Relaxed point defects in CoAl6 (C2/c)

Each is one defect in a periodic cell, named by the atoms that it adds and removes. Nearby atoms may have rearranged, and its site needn't be the most stable one. Unless it was free, the lattice is the bulk crystal's, which may come from another functional.

One interstitial H atom (Al48Co8H), relaxed in r2SCAN with the lattice free:
57
Lattice="-7.496 -6.2242 -0.0278 15.0211 -0.0306 -0.0169 6.6239 0.035 8.8464" pbc="T T T"
Al 2.516 -3.403 0.013
Al 9.958 -3.415 0.078
Al 6.21 -0.268 0.084
Al 13.744 -0.298 0.059
Al -0.284 -3.993 0.852
Al 7.26 -4.041 0.867
Al 3.517 -0.872 0.879
Al 10.972 -0.92 0.862
Al 1.151 -1.812 1.797
Al 4.836 -4.898 1.94
Al -2.669 -4.84 1.95
Al 8.582 -1.762 1.968
Co 3.438 -2.844 2.247
Co -0.325 -5.951 2.252
Co 7.173 -6.037 2.294
Al 9.579 -4.951 2.348
Al 2.062 -4.914 2.335
Co 10.897 -2.868 2.284
Al 13.251 -1.885 2.272
Al 5.821 -1.811 2.383
H 15.03 -1.091 3.066
Al 7.216 -3.968 3.474
Al -0.293 -3.911 3.453
Al 3.452 -0.823 3.49
Al 10.959 -0.831 3.466
Al -1.745 -5.991 4.4
Al 5.741 -6.025 4.428
Al 4.652 -3.295 4.378
Al 12.17 -3.274 4.387
Al 1.998 -2.893 4.404
Al 9.509 -2.919 4.423
Al 8.397 -0.155 4.392
Al 15.943 -0.126 4.491
Al 3.192 -5.367 5.312
Al 10.743 -5.354 5.318
Al 6.944 -2.229 5.307
Al 14.464 -2.276 5.356
Al 0.856 -4.376 6.44
Al 8.345 -4.375 6.434
Al 4.595 -1.263 6.428
Co 3.242 -3.343 6.518
Al 12.101 -1.284 6.465
Co 10.727 -3.353 6.57
Co 6.967 -0.221 6.559
Co 14.492 -0.244 6.552
Al 5.58 -4.441 6.832
Al 13.094 -4.441 6.825
Al 9.325 -1.31 6.818
Al 16.844 -1.37 6.875
Al 3.185 -5.303 7.913
Al 10.71 -5.347 7.917
Al 6.949 -2.206 7.918
Al 14.441 -2.205 7.954
Al 0.486 -5.93 8.704
Al 7.963 -5.93 8.716
Al 4.196 -2.813 8.692
Al 11.746 -2.838 8.747
